Relaxed structures from a DFT study of these cases:
- Mg in place of one Al atom in the top plane of the Al-terminated γ-TiAl(110) surface; indices of the four-atom cell
- Mg in place of one Al atom 2.7 Å below the Al-terminated γ-TiAl(110) surface; indices of the four-atom cell
- Mg in place of one Al atom 5.5 Å below the Al-terminated γ-TiAl(110) surface; indices of the four-atom cell

They can include metastable forms, forms that only their symmetry keeps from distorting, and reference structures, such as a clean host or a free molecule. Many lattices were held, and may come from another functional. Learned potentials proposed many of the starting structures, and made any amorphous part.

A slab (29 Al, 1 Mg and 24 Ti atoms), relaxed in rev-vdW-DF2 with the first 18 atoms held:
54
Lattice="8.5959 0 0 -2.7507 7.9604 0 0 0 24.7" pbc="T T F"
Al 4.298 0 5.5
Al -0.459 1.327 5.5
Al 3.381 2.654 5.5
Al -1.375 3.98 5.5
Al 2.464 5.307 5.5
Al -2.292 6.634 5.5
Ti 1.92 0.663 6.904
Ti 5.759 1.99 6.904
Ti 1.003 3.317 6.904
Ti 4.842 4.644 6.904
Ti 0.086 5.97 6.904
Ti 3.925 7.297 6.904
Al 4.298 0 8.307
Al -0.459 1.327 8.307
Al 3.381 2.654 8.307
Al -1.375 3.98 8.307
Al 2.464 5.307 8.307
Al -2.292 6.634 8.307
Ti 1.923 0.664 9.726
Ti 5.756 1.989 9.726
Ti 1.007 3.318 9.729
Ti 4.84 4.642 9.731
Ti 0.089 5.971 9.731
Ti 3.922 7.295 9.729
Al 4.299 -0.001 11.117
Al -0.458 1.326 11.111
Al 3.382 2.653 11.117
Al -1.374 3.981 11.115
Al 2.465 5.306 11.128
Al -2.292 6.631 11.114
Ti 1.919 0.661 12.498
Ti 5.762 1.991 12.498
Ti 1.004 3.315 12.503
Ti 4.844 4.641 12.508
Ti 0.086 5.971 12.508
Ti 3.926 7.297 12.503
Al 4.297 0.004 13.921
Al -0.458 1.325 13.913
Al 3.385 2.646 13.921
Al -1.364 3.988 13.921
Al 6.294 6.624 13.92
Al 2.465 5.306 13.95
Ti 1.875 0.639 15.33
Ti 5.806 2.011 15.33
Ti 1.015 3.293 15.329
Ti 4.859 4.615 15.341
Ti 0.072 5.995 15.341
Ti 3.916 7.317 15.329
Al 4.282 0.059 16.634
Al 3.399 2.591 16.634
Al -0.458 1.325 16.653
Al -1.312 4.002 16.667
Al 6.243 6.608 16.666
Mg 2.464 5.305 17.073

A slab (29 Al, 1 Mg and 24 Ti atoms), relaxed in rev-vdW-DF2 with the first 18 atoms held:
54
Lattice="8.5959 0 0 -2.7507 7.9604 0 0 0 24.7" pbc="T T F"
Al 4.298 0 5.5
Al -0.459 1.327 5.5
Al 3.381 2.654 5.5
Al -1.375 3.98 5.5
Al 2.464 5.307 5.5
Al -2.292 6.634 5.5
Ti 1.92 0.663 6.904
Ti 5.759 1.99 6.904
Ti 1.003 3.317 6.904
Ti 4.842 4.644 6.904
Ti 0.086 5.97 6.904
Ti 3.925 7.297 6.904
Al 4.298 0 8.307
Al -0.459 1.327 8.307
Al 3.381 2.654 8.307
Al -1.375 3.98 8.307
Al 2.464 5.307 8.307
Al -2.292 6.634 8.307
Ti 1.919 0.66 9.724
Ti 5.764 1.989 9.724
Ti 0.997 3.319 9.724
Ti 4.842 4.648 9.724
Ti 0.092 5.973 9.734
Ti 3.918 7.296 9.734
Al 4.295 0.006 11.136
Al -0.454 1.327 11.108
Al 3.379 2.656 11.11
Al 7.213 3.985 11.109
Al 2.463 5.306 11.136
Al 6.302 6.636 11.108
Ti 1.894 0.638 12.501
Ti 5.801 1.987 12.503
Ti 0.956 3.328 12.503
Ti 4.864 4.677 12.501
Ti 0.057 5.964 12.52
Ti 3.949 7.311 12.52
Mg 3.378 2.658 13.947
Al 2.453 5.331 13.945
Al 1.552 7.946 13.944
Al -0.441 1.334 13.953
Al 7.197 3.981 13.954
Al 6.301 6.638 13.954
Ti 1.894 0.642 15.41
Ti 5.799 1.99 15.407
Ti 0.955 3.329 15.407
Ti 4.861 4.677 15.41
Ti 0.067 5.97 15.387
Ti 3.936 7.309 15.387
Al 4.293 0.013 16.687
Al -0.458 1.327 16.722
Al 3.377 2.66 16.732
Al 7.211 3.993 16.722
Al 2.46 5.307 16.688
Al 6.299 6.64 16.719

A slab (29 Al, 1 Mg and 24 Ti atoms), relaxed in rev-vdW-DF2 with the first 18 atoms held:
54
Lattice="8.5959 0 0 -2.7507 7.9604 0 0 0 24.7" pbc="T T F"
Al 4.298 0 5.5
Al -0.459 1.327 5.5
Al 3.381 2.654 5.5
Al -1.375 3.98 5.5
Al 2.464 5.307 5.5
Al -2.292 6.634 5.5
Ti 1.92 0.663 6.904
Ti 5.759 1.99 6.904
Ti 1.003 3.317 6.904
Ti 4.842 4.644 6.904
Ti 0.086 5.97 6.904
Ti 3.925 7.297 6.904
Al 4.298 0 8.307
Al -0.459 1.327 8.307
Al 3.381 2.654 8.307
Al -1.375 3.98 8.307
Al 2.464 5.307 8.307
Al -2.292 6.634 8.307
Ti 1.898 0.636 9.728
Ti 5.8 1.984 9.73
Ti 0.96 3.326 9.73
Ti 4.863 4.674 9.728
Ti 0.065 5.963 9.738
Ti 3.945 7.306 9.738
Al -0.443 1.332 11.14
Mg 3.379 2.656 11.146
Al 7.201 3.982 11.14
Al 2.454 5.33 11.137
Al 6.301 6.638 11.138
Al 1.554 7.943 11.137
Ti 0.06 5.967 12.538
Ti 3.946 7.311 12.538
Ti 1.893 0.639 12.554
Ti 5.802 1.989 12.554
Ti 0.955 3.329 12.554
Ti 4.863 4.679 12.555
Al 4.294 0.011 13.95
Al 2.461 5.312 13.95
Al -0.457 1.332 13.976
Al 3.377 2.661 13.979
Al 7.211 3.99 13.976
Al 6.3 6.641 13.976
Ti 1.911 0.669 15.401
Ti 5.761 2 15.401
Ti 0.992 3.326 15.401
Ti 4.842 4.656 15.4
Ti 0.086 5.981 15.389
Ti 3.916 7.304 15.389
Al 4.294 0.01 16.697
Al 8.13 1.334 16.716
Al 3.376 2.664 16.704
Al -1.379 3.994 16.717
Al 2.458 5.317 16.698
Al 6.298 6.644 16.713
